Relaxed structures: P63/mmc V2AlC(0001) on Im-3m W(111)

9 cells of V2AlC(0001) on 4 of W(111), with [2-1-10] along [10-1]; the film is strained by +3.4% and +3.4% in the plane and −2.2% along its normal. The learned potential PET-MAD placed the film on the substrate, for up to three pairs of terminations. DFT then relaxed up to 6 Å on each side of the interface, with the rest of the substrate held and the rest of the film rigid, and the same atoms of each slab alone.

The interface (18 Al, 18 C, 36 V and 52 W atoms), relaxed in r2SCAN+rVV10:
124
Lattice="8.9346 0 0 -4.4673 7.7376 0 0 0 38.4" pbc="T T F"
W -2.229 3.865 7.639
W 2.238 3.865 7.639
W -4.463 7.734 7.639
W 0.005 7.734 7.639
W 2.24 1.286 8.37
W 6.708 1.286 8.37
W 0.007 5.154 8.37
W 4.474 5.154 8.37
W 0.004 2.573 9.157
W 4.471 2.573 9.157
W -2.229 6.442 9.157
W 2.238 6.442 9.157
W -2.23 3.867 10.127
W 2.238 3.867 10.127
W -4.463 7.735 10.127
W 0.004 7.735 10.127
W 2.237 1.288 11.043
W 6.704 1.288 11.043
W 0.003 5.157 11.043
W 4.47 5.157 11.043
W 0.002 2.579 11.953
W 4.469 2.579 11.953
W -2.232 6.447 11.953
W 2.235 6.447 11.953
W 0 0 12.876
W 4.467 0 12.876
W -2.234 3.869 12.876
W 2.234 3.869 12.876
W 2.239 1.287 13.794
W 6.704 1.287 13.795
W 0.005 5.158 13.795
W 4.472 5.156 13.812
W 0.004 2.578 14.714
W 4.469 2.581 14.69
W -2.234 6.447 14.69
W 2.236 6.448 14.689
W -0.002 0.012 15.577
W -2.216 3.86 15.575
W 2.223 3.866 15.578
W 0.006 7.735 15.58
W 2.235 1.29 16.535
W 6.71 1.295 16.54
W 0.001 5.151 16.541
W 4.477 5.154 16.597
W 4.468 2.515 17.42
W -2.175 6.483 17.421
W 2.18 6.481 17.425
W 0.01 2.574 17.671
W 2.275 3.891 18.113
W 6.66 3.895 18.12
W 4.471 7.691 18.114
W 4.47 0.002 18.341
V 2.6 1.078 19.678
V 6.34 1.06 19.679
V 0.019 5.593 19.679
V 4.486 3.476 19.981
V -3 5.986 19.982
V 3.028 5.992 19.991
V 0.016 0.944 20.275
V -1.395 3.388 20.267
V 1.426 3.387 20.276
C 0.013 7.733 20.556
C 3.015 2.572 21.117
C 5.949 2.566 21.109
C -1.48 5.175 21.11
C 1.511 5.174 21.119
C 4.479 5.154 21.094
C -2.952 7.712 21.119
C 2.979 7.714 21.119
C 0.01 2.576 21.422
V 4.48 1.587 22.002
V -1.367 6.936 22.004
V 1.39 6.938 22.008
V 3.022 4.311 22.218
V 5.94 4.31 22.212
V 4.48 6.837 22.218
V 1.582 1.669 22.275
V 7.372 1.668 22.276
V 0.01 4.392 22.276
Al 0.015 0.853 24.315
Al 2.993 0.853 24.315
Al 5.971 0.853 24.315
Al -1.474 3.432 24.315
Al 1.504 3.432 24.315
Al 4.482 3.432 24.315
Al -2.963 6.012 24.315
Al 0.015 6.012 24.315
Al 2.993 6.012 24.315
V 1.503 1.715 26.443
V 4.481 1.715 26.443
V 7.46 1.715 26.443
V 0.014 4.294 26.443
V 2.992 4.294 26.443
V 5.97 4.294 26.443
V -1.475 6.874 26.443
V 1.503 6.874 26.443
V 4.481 6.874 26.443
C 0.014 2.576 27.528
C 2.993 2.576 27.528
C 5.971 2.576 27.528
C -1.475 5.156 27.528
C 1.504 5.156 27.528
C 4.482 5.156 27.528
C -2.964 7.735 27.528
C 0.015 7.735 27.528
C 2.993 7.735 27.528
V 0.015 0.855 28.611
V 2.993 0.855 28.611
V 5.972 0.855 28.611
V -1.474 3.434 28.611
V 1.504 3.434 28.611
V 4.483 3.434 28.611
V -2.963 6.013 28.611
V 0.015 6.013 28.611
V 2.993 6.013 28.611
Al 1.507 1.718 30.782
Al 4.485 1.718 30.782
Al 7.463 1.718 30.782
Al 0.018 4.297 30.782
Al 2.996 4.297 30.782
Al 5.974 4.297 30.782
Al -1.471 6.876 30.782
Al 1.507 6.876 30.782
Al 4.485 6.876 30.782

The strained slab of P63/mmc V2AlC(0001) alone (18 Al, 18 C and 36 V atoms), relaxed in r2SCAN+rVV10:
72
Lattice="8.9346 0 0 -4.4673 7.7376 0 0 0 24" pbc="T T F"
V 0.001 0.869 6.649
V 2.979 0.869 6.649
V 5.957 0.869 6.649
V -1.488 3.448 6.649
V 1.49 3.448 6.649
V 4.468 3.448 6.649
V -2.978 6.027 6.649
V 0.001 6.027 6.649
V 2.979 6.027 6.649
C 1.489 0.01 7.633
C 4.467 0.01 7.633
C 7.445 0.011 7.633
C 0 2.59 7.633
C 2.978 2.59 7.633
C 5.956 2.59 7.633
C -1.49 5.169 7.633
C 1.489 5.169 7.633
C 4.467 5.169 7.633
V 1.49 1.729 8.746
V 4.468 1.729 8.746
V 7.447 1.729 8.746
V 0.001 4.309 8.746
V 2.979 4.309 8.746
V 5.957 4.309 8.746
V -1.488 6.888 8.746
V 1.49 6.888 8.746
V 4.468 6.888 8.746
Al 0.003 0.868 10.88
Al 2.981 0.868 10.88
Al 5.959 0.868 10.88
Al -1.487 3.447 10.88
Al 1.492 3.447 10.88
Al 4.47 3.447 10.88
Al -2.976 6.026 10.88
Al 0.003 6.026 10.88
Al 2.981 6.026 10.88
V 1.491 1.73 13.008
V 4.469 1.73 13.008
V 7.447 1.73 13.008
V 0.002 4.309 13.008
V 2.98 4.309 13.008
V 5.958 4.309 13.008
V -1.487 6.888 13.008
V 1.491 6.888 13.008
V 4.469 6.888 13.008
C 1.491 0.012 14.093
C 4.469 0.012 14.093
C 7.448 0.012 14.093
C 0.002 2.591 14.093
C 2.98 2.591 14.093
C 5.959 2.591 14.093
C -1.487 5.17 14.093
C 1.491 5.17 14.093
C 4.47 5.17 14.093
V 0.003 0.87 15.176
V 2.981 0.87 15.176
V 5.959 0.87 15.176
V -1.486 3.449 15.176
V 1.492 3.449 15.176
V 4.47 3.449 15.176
V -2.975 6.028 15.176
V 0.003 6.028 15.176
V 2.981 6.028 15.176
Al 1.495 1.732 17.347
Al 4.473 1.732 17.347
Al 7.451 1.732 17.347
Al 0.006 4.311 17.347
Al 2.984 4.311 17.347
Al 5.962 4.311 17.347
Al -1.483 6.891 17.347
Al 1.495 6.891 17.347
Al 4.473 6.891 17.347
